Relaxed crystal structures

LaIrGe (I41md), relaxed in PBE:
{"group": "I4_1md", "cell": {"a": 4.381, "c": 14.362}, "sites": [["La", "4a", 0, 0, 0], ["Ir", "4a", 0, 0, 0.5929], ["Ge", "4a", 0, 0, 0.421]]}

LaOsGe3 (I4mm), relaxed in PBE:
{"group": "I4mm", "cell": {"a": 4.47, "c": 10.268}, "sites": [["La", "2a", 0, 0, 0], ["Os", "2a", 0, 0, 0.3401], ["Ge", "2a", 0, 0, 0.5725], ["Ge", "4b", 0, 0.5, 0.2387]]}

LiLaGe (P63mc), relaxed in PBE:
{"group": "P6_3mc", "cell": {"a": 4.572, "c": 7.818}, "sites": [["La", "2a", 0, 0, 0], ["Li", "2b", "1/3", "2/3", 0.2651], ["Ge", "2b", "1/3", "2/3", 0.7263]]}
